Relaxed structures: Cmcm Ta3N5(001) on R-3m B6P(01-12)

3 cells of Ta3N5(001) on 2 of B6P(01-12), with [3-10] along [2-201]; the film is strained by +2.8% and +2.2% in the plane and −1.6% along its normal. The learned potential PET-MAD placed the film on the substrate, for up to three pairs of terminations. DFT then relaxed up to 6 Å on each side of the interface, with the rest of the substrate held and the rest of the film rigid, and the same atoms of each slab alone.

The interface (120 B, 75 N, 20 P and 45 Ta atoms), relaxed in r2SCAN+rVV10:
260
Lattice="5.2341 5.9723 0 -5.2341 5.9723 0 0 0 57.6" pbc="T T F"
B -1.315 2.99 7.114
B -1.316 8.962 7.114
B 0.073 2.178 7.227
B 0.073 3.8 7.231
B 0.073 8.15 7.227
B 0.073 9.772 7.231
P -2.464 5.973 7.477
P 2.77 5.973 7.477
B -1.387 4.459 7.989
B 3.847 4.459 7.989
B -1.388 7.489 7.985
B 3.846 7.489 7.985
B 1.209 2.989 8.315
B 1.209 8.961 8.315
B -2.341 2.987 8.483
B -2.341 8.96 8.483
B 0.225 1.544 8.801
B 0.223 4.431 8.805
B 0.225 7.517 8.801
B 0.223 10.403 8.805
P -3.961 5.973 9.125
P 1.273 5.973 9.125
B -1.255 2.048 9.691
B -1.258 3.923 9.694
B -1.255 8.02 9.691
B -1.258 9.895 9.694
B 0.233 2.986 9.817
B 0.233 8.958 9.817
B -3.167 5.973 10.85
B 2.067 5.973 10.85
B -1.69 5.028 10.953
B 3.544 5.028 10.953
B -1.688 6.916 10.952
B 3.546 6.916 10.952
P 1.085 2.984 11.534
P 1.085 8.957 11.534
B -3.154 4.577 11.886
B 2.08 4.577 11.886
B -3.154 7.367 11.886
B 2.08 7.367 11.886
B -0.613 5.972 12.17
B 4.621 5.972 12.17
B -4.128 5.972 12.37
B 1.106 5.972 12.37
B -1.587 4.577 12.654
B 3.647 4.577 12.654
B -1.587 7.367 12.654
B 3.647 7.367 12.654
P -0.596 2.986 13.007
P -0.595 8.958 13.007
B -3.058 5.035 13.591
B 2.176 5.035 13.591
B -3.058 6.91 13.591
B 2.176 6.91 13.591
B -1.563 5.972 13.703
B 3.671 5.972 13.703
B 0.229 2.986 14.728
B 0.229 8.958 14.728
B 1.724 2.049 14.84
B 1.724 3.924 14.84
B 1.724 8.021 14.84
B 1.724 9.896 14.84
P -0.739 5.972 15.424
P 4.496 5.972 15.424
B 0.253 1.591 15.777
B 0.253 4.381 15.777
B 0.253 7.564 15.777
B 0.253 10.353 15.777
B -2.44 2.986 16.061
B -2.44 8.958 16.061
B -0.721 2.986 16.261
B -0.721 8.958 16.261
B -3.414 4.381 16.545
B 1.82 4.381 16.545
B -3.414 7.564 16.545
B 1.82 7.564 16.545
P -2.422 5.972 16.898
P 2.812 5.972 16.898
B 0.349 2.049 17.483
B 0.349 3.924 17.483
B 0.349 8.021 17.483
B 0.349 9.896 17.483
B 1.845 2.986 17.594
B 1.845 8.958 17.594
B -1.598 5.972 18.619
B 3.636 5.972 18.619
B -0.103 0.937 18.731
B -0.103 5.035 18.731
B -0.103 6.91 18.731
B -0.103 11.007 18.731
P -2.565 2.986 19.315
P -2.565 8.958 19.315
B -1.574 4.577 19.668
B 3.66 4.577 19.668
B -1.574 7.367 19.668
B 3.66 7.367 19.668
B -4.267 5.972 19.953
B 0.967 5.972 19.953
B -2.548 5.972 20.152
B 2.686 5.972 20.152
B -0.007 1.395 20.437
B -0.007 4.577 20.437
B -0.007 7.367 20.437
B -0.007 10.55 20.437
P 0.987 2.984 20.791
P 0.989 8.96 20.791
B -1.466 5.029 21.381
B 3.753 5.037 21.383
B -1.469 6.915 21.383
B 3.755 6.908 21.386
B -5.215 5.973 21.48
B 0.024 5.974 21.462
B 1.811 2.983 22.51
B 1.819 8.961 22.51
B -1.91 3.924 22.655
B 3.283 3.943 22.655
B -1.916 8.021 22.66
B 3.292 8 22.666
P -4.404 5.974 23.201
P 0.829 5.979 23.166
B -3.369 4.412 23.535
B 1.798 4.394 23.57
B -3.376 7.541 23.551
B 1.806 7.557 23.582
B -0.881 2.963 23.904
B -0.883 8.99 23.899
B 0.848 2.96 24.005
B 0.85 8.998 23.999
B -1.798 4.398 24.39
B 3.36 4.42 24.35
B 3.372 7.531 24.376
B -1.799 7.561 24.401
P -0.735 5.979 24.697
P 4.456 5.952 24.765
B -3.308 3.935 25.184
B -3.307 8.038 25.199
B 1.855 3.811 25.26
B 1.852 8.164 25.265
B -1.812 2.952 25.481
B -1.81 9.023 25.482
N 1.312 4.21 26.612
N 1.302 7.796 26.616
Ta 0.553 1.941 26.943
N -1.314 2.581 26.875
Ta 0.5 6.005 26.946
N -1.307 9.444 26.867
Ta 0.525 10.171 26.896
N -1.338 6.007 27.198
N -4.57 6.05 27.473
N -3.384 3.978 28.442
Ta 2.61 4.033 28.386
Ta 2.585 8.022 28.373
Ta -2.732 6.023 28.453
N 1.919 6.018 28.53
N -3.348 8.078 28.468
N -1.088 2.004 29.688
N -1.084 10.042 29.692
N -1.104 6.015 29.809
N 1.393 4.026 30.234
N 1.394 8.026 30.232
N -3.86 6.026 30.331
Ta 0.787 2.044 30.38
Ta 0.781 6.024 30.384
Ta 0.797 10.008 30.379
Ta 3.223 4.024 31.58
Ta -2.011 6.014 31.58
Ta 3.223 8.005 31.58
N -2.619 4.032 31.711
N 2.615 6.023 31.711
N -2.619 8.013 31.711
N -0.138 2.066 32.173
N -0.138 6.047 32.173
N -0.138 10.029 32.173
Ta 1.461 2.018 33.497
N 2.091 4.034 33.497
N -3.143 6.024 33.497
Ta 1.461 5.999 33.497
N 2.091 8.015 33.497
Ta 1.461 9.981 33.497
N -0.136 2.07 34.817
N -0.136 6.052 34.817
N -0.136 10.033 34.817
N -2.614 4.033 35.275
N 2.62 6.024 35.275
N -2.614 8.014 35.275
Ta 3.225 4.032 35.401
Ta -2.009 6.023 35.401
Ta 3.225 8.014 35.401
Ta 0.757 2.041 36.641
Ta 0.757 6.023 36.641
Ta 0.757 10.004 36.641
N 1.365 4.04 36.763
N -3.869 6.03 36.763
N 1.365 8.021 36.763
N -1.119 2.024 37.226
N -1.119 6.005 37.226
N -1.118 9.987 37.226
N -3.347 4.04 38.547
Ta 2.52 4.064 38.544
N 1.887 6.031 38.547
Ta -2.714 6.055 38.544
N -3.347 8.022 38.547
Ta 2.52 8.046 38.544
N -1.118 2.021 39.869
N -1.118 6.003 39.869
N -1.118 9.984 39.869
N 1.369 4.04 40.334
N -3.865 6.031 40.334
N 1.369 8.021 40.334
Ta 0.757 2.05 40.46
Ta 0.757 6.032 40.46
Ta 0.757 10.014 40.46
Ta 3.223 4.024 41.688
Ta -2.011 6.014 41.688
Ta 3.223 8.005 41.688
N -2.619 4.032 41.818
N 2.615 6.023 41.818
N -2.619 8.013 41.818
N -0.138 2.066 42.28
N -0.138 6.047 42.28
N -0.138 10.029 42.28
Ta 1.461 2.018 43.604
N 2.091 4.034 43.604
N -3.143 6.024 43.604
Ta 1.461 5.999 43.604
N 2.091 8.015 43.604
Ta 1.461 9.981 43.604
N -0.136 2.07 44.925
N -0.136 6.052 44.925
N -0.136 10.033 44.925
N -2.614 4.033 45.383
N 2.62 6.024 45.383
N -2.614 8.014 45.383
Ta 3.225 4.032 45.508
Ta -2.009 6.023 45.508
Ta 3.225 8.014 45.508
Ta 0.768 2.042 46.725
Ta 0.768 6.024 46.725
Ta 0.768 10.005 46.725
N 1.398 4.039 46.91
N -3.836 6.03 46.91
N 1.398 8.021 46.91
N -1.098 2.033 47.299
N -1.098 6.015 47.299
N -1.098 9.996 47.299
N -3.264 4.041 48.674
N 1.97 6.031 48.674
N -3.264 8.022 48.674
Ta 2.663 4.037 48.793
Ta -2.571 6.028 48.793
Ta 2.663 8.019 48.793
N -0.924 2.055 49.861
N -0.924 6.036 49.861
N -0.924 10.018 49.861
Ta 0.851 2.051 50.291
Ta 0.851 6.033 50.291
Ta 0.851 10.014 50.291
N 1.392 4.04 50.53
N -3.842 6.03 50.53
N 1.392 8.021 50.53

The strained slab of Cmcm Ta3N5(001) alone (75 N and 45 Ta atoms), relaxed in r2SCAN+rVV10:
120
Lattice="5.2341 5.9723 0 -5.2341 5.9723 0 0 0 38.4" pbc="T T F"
N 1.447 4.043 7.249
N -3.787 6.034 7.249
N 1.448 8.024 7.249
Ta 0.909 2.053 7.444
Ta 0.909 6.035 7.444
Ta 0.909 10.016 7.444
N -0.88 2.055 7.847
N -0.88 6.037 7.847
N -0.88 10.018 7.847
Ta 2.745 4.043 8.973
Ta -2.489 6.034 8.973
Ta 2.745 8.024 8.973
N -3.219 4.043 9.069
N 2.015 6.033 9.069
N -3.219 8.024 9.069
N -1.037 2.042 10.446
N -1.037 6.024 10.446
N -1.037 10.005 10.446
N 1.456 4.043 10.844
N -3.778 6.033 10.844
N 1.456 8.024 10.844
Ta 0.851 2.056 11.043
Ta 0.851 6.038 11.043
Ta 0.851 10.019 11.043
Ta 3.283 4.031 12.233
Ta -1.952 6.021 12.233
Ta 3.283 8.012 12.233
N -2.559 4.039 12.364
N 2.675 6.029 12.364
N -2.559 8.02 12.364
N -0.078 2.073 12.826
N -0.078 6.054 12.826
N -0.078 10.036 12.826
Ta 1.521 2.025 14.15
N 2.15 4.04 14.149
N -3.084 6.031 14.149
Ta 1.521 6.006 14.15
N 2.15 8.022 14.149
Ta 1.521 9.988 14.15
N -0.077 2.077 15.47
N -0.077 6.058 15.47
N -0.077 10.04 15.47
N -2.554 4.04 15.928
N 2.68 6.03 15.928
N -2.554 8.021 15.928
Ta 3.284 4.039 16.054
Ta -1.95 6.03 16.054
Ta 3.284 8.021 16.054
Ta 0.816 2.048 17.294
Ta 0.816 6.03 17.294
Ta 0.816 10.011 17.294
N 1.425 4.046 17.416
N -3.81 6.037 17.416
N 1.425 8.028 17.416
N -1.059 2.031 17.879
N -1.059 6.012 17.879
N -1.059 9.994 17.879
N -3.287 4.047 19.2
Ta 2.58 4.071 19.197
N 1.947 6.038 19.2
Ta -2.654 6.062 19.197
N -3.287 8.029 19.2
Ta 2.58 8.053 19.197
N -1.058 2.028 20.522
N -1.058 6.009 20.522
N -1.058 9.991 20.522
N 1.428 4.047 20.987
N -3.806 6.037 20.987
N 1.428 8.028 20.987
Ta 0.817 2.057 21.113
Ta 0.817 6.039 21.113
Ta 0.817 10.02 21.113
Ta 3.283 4.031 22.34
Ta -1.952 6.021 22.34
Ta 3.283 8.012 22.34
N -2.559 4.039 22.471
N 2.675 6.029 22.471
N -2.559 8.02 22.471
N -0.078 2.073 22.933
N -0.078 6.054 22.933
N -0.078 10.036 22.933
Ta 1.521 2.025 24.257
N 2.15 4.04 24.257
N -3.084 6.031 24.257
Ta 1.521 6.006 24.257
N 2.15 8.022 24.257
Ta 1.521 9.988 24.257
N -0.077 2.077 25.578
N -0.077 6.058 25.578
N -0.077 10.04 25.578
N -2.554 4.04 26.036
N 2.68 6.03 26.036
N -2.554 8.021 26.036
Ta 3.284 4.039 26.161
Ta -1.95 6.03 26.161
Ta 3.284 8.021 26.161
Ta 0.827 2.049 27.378
Ta 0.827 6.03 27.378
Ta 0.827 10.012 27.378
N 1.458 4.046 27.563
N -3.776 6.037 27.563
N 1.458 8.028 27.563
N -1.038 2.04 27.952
N -1.038 6.022 27.952
N -1.038 10.003 27.952
N -3.204 4.048 29.327
N 2.03 6.038 29.327
N -3.204 8.029 29.327
Ta 2.723 4.044 29.446
Ta -2.511 6.035 29.446
Ta 2.723 8.026 29.446
N -0.864 2.062 30.514
N -0.864 6.043 30.514
N -0.864 10.024 30.514
Ta 0.911 2.058 30.945
Ta 0.911 6.04 30.945
Ta 0.911 10.021 30.945
N 1.452 4.046 31.183
N -3.782 6.037 31.183
N 1.452 8.028 31.183
